Relaxed structures: P-3m1 BaMg2Sb2(0001) on R-3m YOF(0001)

4 cells of BaMg2Sb2(0001) on 7 of YOF(0001), with [2-1-10] along [41-50]; the film is strained by +4.9% and +4.9% in the plane and −3.1% along its normal. The learned potential PET-MAD placed the film on the substrate, for up to three pairs of terminations. DFT then relaxed up to 6 Å on each side of the interface, with the rest of the substrate held and the rest of the film rigid, and the same atoms of each slab alone.

The slab of R-3m YOF(0001) alone (42 F, 42 O and 42 Y atoms), relaxed in r2SCAN+rVV10:
126
Lattice="-1.893 9.8364 0 -7.5721 -6.5576 0 0 0 30.72" pbc="T T F"
F -7.569 -2.182 6.59
F -3.784 -2.182 6.59
F -5.677 1.097 6.59
F -1.891 1.097 6.59
F -7.569 4.375 6.59
F -3.784 4.375 6.59
F -1.891 7.654 6.59
Y -7.572 -4.372 7.652
Y -5.679 -1.093 7.652
Y -1.893 -1.093 7.652
Y -7.572 2.186 7.652
Y -3.786 2.185 7.652
Y -5.679 5.464 7.652
Y -1.893 5.464 7.652
O -5.678 -3.279 8.223
O -7.571 0 8.223
O -3.784 0 8.223
O -9.464 3.279 8.223
O -5.678 3.279 8.223
O -1.892 3.279 8.223
O -3.784 6.558 8.223
O -7.572 -4.371 9.908
O -5.678 -1.092 9.908
O -1.893 -1.092 9.908
O -7.572 2.186 9.908
O -3.785 2.186 9.908
O -5.678 5.465 9.908
O -1.893 5.465 9.908
Y -5.68 -3.278 10.471
Y -7.573 0 10.471
Y -3.787 0 10.471
Y -0.001 0.001 10.471
Y -5.68 3.279 10.471
Y -1.894 3.279 10.471
Y -3.787 6.558 10.471
F -7.572 -2.186 11.53
F -3.786 -2.186 11.53
F -5.679 1.093 11.53
F -1.893 1.093 11.53
F -7.572 4.372 11.53
F -3.786 4.372 11.53
F -1.893 7.65 11.53
F -5.679 -3.279 12.887
F -7.572 0 12.887
F -3.786 0 12.887
F 0 0 12.887
F -5.679 3.279 12.887
F -1.893 3.279 12.887
F -3.786 6.558 12.887
Y -7.572 -2.186 13.933
Y -3.786 -2.186 13.933
Y -5.679 1.093 13.933
Y -1.893 1.093 13.933
Y -7.572 4.372 13.933
Y -3.786 4.372 13.933
Y -1.893 7.65 13.933
O -7.572 -4.372 14.489
O -5.679 -1.093 14.489
O -1.893 -1.093 14.489
O -7.572 2.186 14.489
O -3.786 2.186 14.489
O -5.679 5.465 14.489
O -1.893 5.465 14.489
O -7.572 -2.186 16.206
O -3.786 -2.186 16.206
O -5.679 1.093 16.206
O -1.893 1.093 16.206
O -7.572 4.372 16.206
O -3.786 4.372 16.206
O -1.893 7.65 16.206
Y -7.572 -4.372 16.761
Y -5.679 -1.093 16.761
Y -1.893 -1.093 16.761
Y -7.572 2.186 16.761
Y -3.786 2.186 16.761
Y -5.679 5.465 16.761
Y -1.893 5.465 16.761
F -5.679 -3.279 17.808
F -7.572 0 17.808
F -3.786 0 17.808
F 0 0 17.808
F -5.679 3.279 17.808
F -1.893 3.279 17.808
F -3.786 6.558 17.808
F -7.572 -4.373 19.177
F -5.679 -1.094 19.177
F -1.893 -1.094 19.177
F -7.572 2.184 19.177
F -3.786 2.185 19.177
F -5.679 5.463 19.177
F -1.893 5.463 19.177
Y -5.679 -3.28 20.225
Y -7.572 -0.001 20.225
Y -3.786 -0.001 20.225
Y -5.679 3.278 20.225
Y -1.893 3.277 20.225
Y -3.786 6.556 20.225
Y -1.893 9.835 20.225
O -7.572 -2.187 20.789
O -3.786 -2.187 20.788
O -5.679 1.092 20.788
O -1.893 1.091 20.789
O -7.572 4.37 20.789
O -3.786 4.37 20.789
O -1.893 7.649 20.789
O -5.679 -3.28 22.473
O -7.572 -0.001 22.473
O -3.786 -0.001 22.473
O -5.679 3.277 22.473
O -1.893 3.277 22.473
O -3.787 6.556 22.473
O -1.893 9.835 22.473
Y -7.572 -2.188 23.039
Y -3.787 -2.188 23.039
Y -5.679 1.091 23.039
Y -1.893 1.091 23.039
Y -7.572 4.37 23.039
Y -3.786 4.37 23.039
Y -1.894 7.649 23.039
F -7.572 -4.373 24.102
F -5.679 -1.094 24.102
F -1.893 -1.094 24.102
F -7.572 2.185 24.102
F -3.786 2.184 24.102
F -5.68 5.463 24.102
F -1.893 5.463 24.102
